Relaxed structures: P-4m2 HgCdTe2(001) [zincblende (100)] on P42/mnm MgTa2O6(100)

4 cells of HgCdTe2(001) on 2 of MgTa2O6(100), with [010] along [001]; the film is strained by +2.1% and −0.5% in the plane and −1.2% along its normal. The learned potential PET-MAD placed the film on the substrate, for up to three pairs of terminations. DFT then relaxed up to 6 Å on each side of the interface, with the rest of the substrate held and the rest of the film rigid, and the same atoms of each slab alone.

The strained slab of P-4m2 HgCdTe2(001) [zincblende (100)] alone (16 Cd, 16 Hg and 32 Te atoms), relaxed in r2SCAN+rVV10:
64
Lattice="0 9.1756 0 -9.4115 0 0 0 0 38.4" pbc="T T F"
Hg -6.379 2.316 7.683
Hg -1.673 6.904 7.683
Te -1.674 0.371 7.804
Te -1.673 4.261 7.802
Te -6.379 4.959 7.804
Te -6.379 8.849 7.802
Cd -8.732 0.02 9.447
Cd -4.027 0.019 9.448
Cd -8.732 4.608 9.448
Cd -4.025 4.607 9.447
Te -8.716 2.314 11.107
Te -4.044 2.314 11.107
Te -8.75 6.903 11.107
Te -4.01 6.901 11.107
Hg -6.38 2.32 12.69
Hg -1.674 2.32 12.69
Hg -6.38 6.908 12.69
Hg -1.674 6.908 12.69
Te -6.381 0.025 14.351
Te -1.675 0.025 14.351
Te -6.381 4.613 14.351
Te -1.675 4.613 14.351
Cd -8.734 0.023 15.926
Cd -4.028 0.023 15.926
Cd -8.734 4.611 15.926
Cd -4.028 4.611 15.926
Te -8.733 2.317 17.576
Te -4.027 2.317 17.576
Te -8.733 6.905 17.576
Te -4.027 6.905 17.576
Hg -6.38 2.32 19.167
Hg -1.674 2.32 19.167
Hg -6.38 6.908 19.167
Hg -1.674 6.908 19.167
Te -6.381 0.025 20.829
Te -1.675 0.025 20.829
Te -6.381 4.613 20.829
Te -1.675 4.613 20.829
Cd -8.734 0.023 22.404
Cd -4.028 0.023 22.404
Cd -8.734 4.611 22.404
Cd -4.028 4.611 22.404
Te -8.733 2.317 24.053
Te -4.027 2.317 24.053
Te -8.733 6.905 24.053
Te -4.027 6.905 24.053
Hg -6.38 2.32 25.645
Hg -1.674 2.32 25.645
Hg -6.38 6.908 25.645
Hg -1.674 6.908 25.645
Te -6.377 0.021 27.311
Te -1.671 0.031 27.308
Te -6.377 4.619 27.308
Te -1.671 4.609 27.311
Cd -8.731 0.031 28.887
Cd -4.022 0.027 28.889
Cd -8.728 4.615 28.889
Cd -4.025 4.619 28.887
Te -8.449 2.321 30.606
Te -4.313 2.322 30.598
Te -9.019 6.91 30.598
Te -3.744 6.909 30.606
Hg -1.677 2.306 30.713
Hg -6.383 6.894 30.713
